Relaxed crystal structures

AgTiTe2 (P-3m1), relaxed in optB86b-vdW:
{"group": "P-3m1", "cell": {"a": 4.077, "c": 6.733}, "sites": [["Ti", "1a", 0, 0, 0], ["Ag", "1b", 0, 0, 0.5], ["Te", "2d", "1/3", "2/3", 0.2354]]}

Ti2CuAg (Pmma), relaxed in optB86b-vdW:
{"group": "Pmma", "cell": {"a": 4.046, "b": 3.973, "c": 7.796}, "sites": [["Ti", "2e", 0.25, 0, 0.1233], ["Ti", "2f", 0.25, 0.5, 0.8769], ["Cu", "2e", 0.25, 0, 0.625], ["Ag", "2f", 0.25, 0.5, 0.3813]]}

Ti2AgHg (P4/mmm), relaxed in optB86b-vdW:
{"group": "P4/mmm", "cell": {"a": 4.079, "c": 4.179}, "sites": [["Ag", "1a", 0, 0, 0], ["Hg", "1c", 0.5, 0.5, 0], ["Ti", "2e", 0, 0.5, 0.5]]}

Zr2TiAg (P4/mmm), relaxed in optB86b-vdW:
{"group": "P4/mmm", "cell": {"a": 4.324, "c": 4.174}, "sites": [["Ag", "1a", 0, 0, 0], ["Ti", "1c", 0.5, 0.5, 0], ["Zr", "2e", 0, 0.5, 0.5]]}

Ti2AgAl (P4/mmm), relaxed in optB86b-vdW:
{"group": "P4/mmm", "cell": {"a": 3.9, "c": 4.268}, "sites": [["Ag", "1a", 0, 0, 0], ["Al", "1c", 0.5, 0.5, 0], ["Ti", "2e", 0, 0.5, 0.5]]}

Ti2AgAl (P4/mmm), relaxed in r2SCAN:
{"group": "P4/mmm", "cell": {"a": 3.955, "c": 4.244}, "sites": [["Ag", "1a", 0, 0, 0], ["Al", "1c", 0.5, 0.5, 0], ["Ti", "2e", 0, 0.5, 0.5]]}

Zr2AgCd (P4/mmm), relaxed in optB86b-vdW:
{"group": "P4/mmm", "cell": {"a": 4.274, "c": 4.4}, "sites": [["Ag", "1a", 0, 0, 0], ["Cd", "1c", 0.5, 0.5, 0], ["Zr", "2e", 0, 0.5, 0.5]]}

Ti2AgCd (P4/mmm), relaxed in optB86b-vdW:
{"group": "P4/mmm", "cell": {"a": 4.025, "c": 4.283}, "sites": [["Ag", "1a", 0, 0, 0], ["Cd", "1c", 0.5, 0.5, 0], ["Ti", "2e", 0, 0.5, 0.5]]}

Ti2AgZn (P4/mmm), relaxed in optB86b-vdW:
{"group": "P4/mmm", "cell": {"a": 3.916, "c": 4.134}, "sites": [["Ag", "1a", 0, 0, 0], ["Zn", "1c", 0.5, 0.5, 0], ["Ti", "2e", 0, 0.5, 0.5]]}

Ti2AgAl (I4/mmm), relaxed in optB86b-vdW:
{"group": "I4/mmm", "cell": {"a": 3.956, "c": 8.313}, "sites": [["Ag", "2a", 0, 0, 0], ["Al", "2b", 0, 0, 0.5], ["Ti", "4d", 0, 0.5, 0.25]]}

Ti2AgGa (I4/mmm), relaxed in optB86b-vdW:
{"group": "I4/mmm", "cell": {"a": 4.024, "c": 7.953}, "sites": [["Ag", "2a", 0, 0, 0], ["Ga", "2b", 0, 0, 0.5], ["Ti", "4d", 0, 0.5, 0.25]]}

Zr2AgIn (I4/mmm), relaxed in optB86b-vdW:
{"group": "I4/mmm", "cell": {"a": 4.355, "c": 8.652}, "sites": [["Ag", "2a", 0, 0, 0], ["In", "2b", 0, 0, 0.5], ["Zr", "4d", 0, 0.5, 0.25]]}

Zr2AgIn (I4/mmm), relaxed in r2SCAN:
{"group": "I4/mmm", "cell": {"a": 4.433, "c": 8.568}, "sites": [["Ag", "2a", 0, 0, 0], ["In", "2b", 0, 0, 0.5], ["Zr", "4d", 0, 0.5, 0.25]]}
